Relaxed surfaces of CuCNS (P63mc)

Miller indices refer to the conventional cell with roughly a = 3.8 Å, c = 11.0 Å. A slab's termination, or an adsorbate's site, needn't be the most stable one. Unless it was free, the lattice is the bulk crystal's, which may come from another functional.

A (11-20) slab (12 C, 12 Cu, 12 N and 12 S atoms), relaxed in r2SCAN:
48
Lattice="6.5626 0 0 0 10.9145 0 0 0 23.6123" pbc="T T F"
S 2.078 4.667 6.897
S 4.485 10.124 6.897
C 2.267 3.057 7.232
C 4.296 8.515 7.232
N 2.391 1.918 7.434
N 4.171 7.375 7.434
Cu 2.684 0.117 7.798
Cu 3.878 5.575 7.798
Cu 1.202 5.444 8.879
Cu 5.361 10.901 8.879
N 5.462 1.866 8.971
C 5.464 3.03 8.986
S 5.518 4.692 8.997
N 1.101 7.323 8.971
C 1.098 8.487 8.986
S 1.045 10.149 8.997
S 2.172 4.698 10.847
S 4.391 10.155 10.847
N 2.197 1.873 10.9
C 2.19 3.037 10.876
Cu 4.359 5.448 10.853
N 4.365 7.331 10.9
C 4.372 8.494 10.876
Cu 2.204 10.905 10.853
N 5.479 1.873 12.712
C 5.472 3.037 12.736
N 1.084 7.331 12.712
C 1.091 8.494 12.736
S 5.453 4.698 12.765
Cu 1.077 5.448 12.759
S 1.109 10.155 12.765
Cu 5.485 10.905 12.759
N 2.181 1.866 14.642
C 2.183 3.03 14.626
S 2.237 4.692 14.615
N 4.382 7.323 14.642
C 4.379 8.487 14.626
S 4.326 10.149 14.615
Cu 4.483 5.444 14.733
Cu 2.079 10.901 14.733
Cu 5.966 0.117 15.814
Cu 0.597 5.575 15.814
N 5.672 1.918 16.178
N 0.89 7.375 16.178
C 5.548 3.057 16.381
C 1.014 8.515 16.381
S 5.359 4.667 16.715
S 1.204 10.124 16.715

A (21-30) slab (18 C, 18 Cu, 18 N and 18 S atoms), relaxed in r2SCAN:
72
Lattice="10.0245 0 0 0 10.9145 0 0 0 24.4751" pbc="T T F"
S 2.054 4.662 6.871
C 2.204 3.056 7.229
S 4.531 10.097 7.334
N 2.312 1.918 7.448
C 4.228 8.496 7.628
Cu 2.616 0.13 7.846
N 4.03 7.363 7.805
Cu 3.652 5.564 8.09
S 8.574 4.717 8.188
C 8.668 3.101 8.489
Cu 0.735 5.422 8.627
N 8.733 1.955 8.69
N 0.727 7.303 8.74
C 0.748 8.465 8.75
S 0.772 10.13 8.69
Cu 8.854 0.157 9.129
Cu 4.905 10.893 9.464
N 5.001 1.858 9.564
C 5.001 3.022 9.567
S 5.046 4.684 9.573
Cu 7.235 5.445 9.892
N 7.18 7.324 9.968
C 7.168 8.487 10.003
S 7.084 10.148 10.045
S 1.411 4.689 10.732
N 1.452 1.868 10.845
C 1.437 3.031 10.8
Cu 1.425 10.901 10.789
Cu 3.552 5.44 11.175
N 3.56 7.324 11.233
C 3.572 8.488 11.223
S 3.592 10.148 11.216
S 7.86 4.695 11.997
N 7.879 1.872 12.093
C 7.875 3.035 12.052
Cu 7.895 10.903 12.076
Cu 10.006 5.446 12.399
N 10.022 7.329 12.382
C 0.001 8.492 12.423
S 0.016 10.152 12.478
N 4.316 1.866 13.242
C 4.304 3.03 13.252
S 4.285 4.691 13.259
Cu 4.324 10.897 13.301
N 6.424 7.326 13.631
Cu 6.452 5.444 13.686
C 6.439 8.489 13.675
S 6.465 10.147 13.743
S 0.792 4.69 14.431
N 0.696 1.867 14.507
C 0.709 3.03 14.472
Cu 0.641 10.902 14.583
N 2.875 7.316 14.911
C 2.875 8.479 14.909
S 2.831 10.141 14.902
Cu 2.971 5.435 15.011
Cu 9.047 5.614 15.347
N 7.15 1.845 15.736
C 7.128 3.008 15.726
S 7.104 4.673 15.785
N 9.168 7.412 15.785
Cu 7.142 10.88 15.848
C 9.233 8.559 15.986
S 9.327 10.174 16.287
Cu 4.225 0.106 16.385
Cu 5.261 5.587 16.629
N 3.847 1.906 16.67
C 3.649 3.038 16.847
N 5.564 7.375 17.027
S 3.345 4.639 17.141
C 5.672 8.513 17.246
S 5.823 10.119 17.604

A (10-10) slab (8 C, 8 Cu, 8 N and 8 S atoms), relaxed in r2SCAN:
32
Lattice="3.7889 0 0 0 10.9145 0 0 0 25.0777" pbc="T T F"
S 1.894 4.743 6.895
C 1.894 3.124 7.171
N 1.894 1.972 7.355
Cu 1.894 0.194 7.827
Cu 0 5.426 8.03
N 0 7.301 8.18
C 0 8.463 8.229
S 0 10.128 8.261
S 0 4.681 10.24
N 0 1.864 10.433
C 0 3.026 10.351
Cu 0 10.897 10.457
Cu 1.894 5.43 11.326
N 1.894 7.312 11.411
C 1.894 8.475 11.474
S 1.894 10.135 11.552
S 1.894 4.677 13.526
C 1.894 3.017 13.603
N 1.894 1.855 13.667
Cu 1.894 10.887 13.752
Cu 0 5.439 14.62
N 0 7.321 14.645
C 0 8.483 14.726
S 0 10.138 14.838
C 0 3.006 16.849
S 0 4.671 16.817
N 0 1.844 16.898
Cu 0 10.884 17.048
Cu 1.894 5.651 17.251
N 1.894 7.429 17.722
C 1.894 8.581 17.907
S 1.894 10.2 18.182
